Relaxed surfaces of CoRe3 (Pmmn)

Miller indices refer to the conventional cell with roughly a = 5.4 Å, b = 4.3 Å, c = 4.6 Å. A slab's termination, or an adsorbate's site, needn't be the most stable one. Unless it was free, the lattice is the bulk crystal's, which may come from another functional.

A (010) slab (4 Co and 12 Re atoms), relaxed in RPBE:
16
Lattice="4.6965 0 0 0 5.4613 0 0 0 21.0591" pbc="T T F"
Co 3.161 0 7.327
Re 0.786 1.331 7.343
Re 3.141 2.731 7.322
Re 0.786 4.13 7.343
Re 1.56 0 9.414
Re 3.894 1.384 9.395
Co 1.545 2.731 9.39
Re 3.894 4.078 9.395
Re 3.137 2.731 11.645
Co 3.152 0 11.669
Re 0.802 1.347 11.664
Re 0.802 4.114 11.664
Re 1.556 0 13.737
Re 3.91 1.399 13.716
Co 1.535 2.731 13.733
Re 3.91 4.062 13.716

A (010) slab with N added as an adsorbate (8 Co, 1 N and 24 Re atoms), relaxed in RPBE with the first 16 atoms held:
33
Lattice="4.6965 5.4613 0 -4.6965 5.4613 0 0 0 21.0591" pbc="T T F"
Re 0.786 1.331 6.093
Re -1.556 2.731 6.072
Re 0.786 4.13 6.093
Co -1.535 5.461 6.077
Co 3.161 5.461 6.077
Re 0.786 6.793 6.093
Re -1.556 8.192 6.072
Re 0.786 9.591 6.093
Re -0.802 1.384 8.145
Co 1.545 2.731 8.14
Re -0.802 4.078 8.145
Re -0.802 6.845 8.145
Co 1.545 8.192 8.14
Re -0.802 9.539 8.145
Re -3.137 5.461 8.164
Re 1.56 5.461 8.164
Re 0.779 1.35 10.388
Re -1.574 2.737 10.39
Re 0.817 4.111 10.412
Co -1.556 5.458 10.432
Co 3.149 5.462 10.407
Re 0.802 6.802 10.403
Re -1.551 8.181 10.386
Re 0.793 9.586 10.402
Re -0.801 1.446 12.444
Co 1.529 2.693 12.469
Re -0.713 4.068 12.465
Re -3.107 5.478 12.527
Re 1.551 5.486 12.483
Re -0.809 6.825 12.455
Re -0.859 9.53 12.514
Co 1.559 8.187 12.557
N 0.761 9.539 13.581

A (010) slab with N added as an adsorbate (8 Co, 1 N and 24 Re atoms), relaxed in RPBE with the first 16 atoms held:
33
Lattice="4.6965 5.4613 0 -4.6965 5.4613 0 0 0 21.0591" pbc="T T F"
Re 0.786 1.331 6.093
Re -1.556 2.731 6.072
Re 0.786 4.13 6.093
Co -1.535 5.461 6.077
Co 3.161 5.461 6.077
Re 0.786 6.793 6.093
Re -1.556 8.192 6.072
Re 0.786 9.591 6.093
Re -0.802 1.384 8.145
Co 1.545 2.731 8.14
Re -0.802 4.078 8.145
Re -0.802 6.845 8.145
Co 1.545 8.192 8.14
Re -0.802 9.539 8.145
Re -3.137 5.461 8.164
Re 1.56 5.461 8.164
Re 0.795 1.359 10.401
Re -1.569 2.744 10.396
Re 0.808 4.112 10.388
Co -1.547 5.461 10.439
Co 3.137 5.461 10.396
Re 0.808 6.811 10.388
Re -1.569 8.178 10.396
Re 0.795 9.564 10.402
Re -0.804 1.419 12.46
Co 1.508 2.785 12.46
Re -0.725 4.035 12.535
Re -3.276 5.461 12.519
Re 1.616 5.462 12.466
Re -0.725 6.888 12.535
Co 1.508 8.138 12.461
Re -0.805 9.503 12.46
N -1.624 5.461 13.576
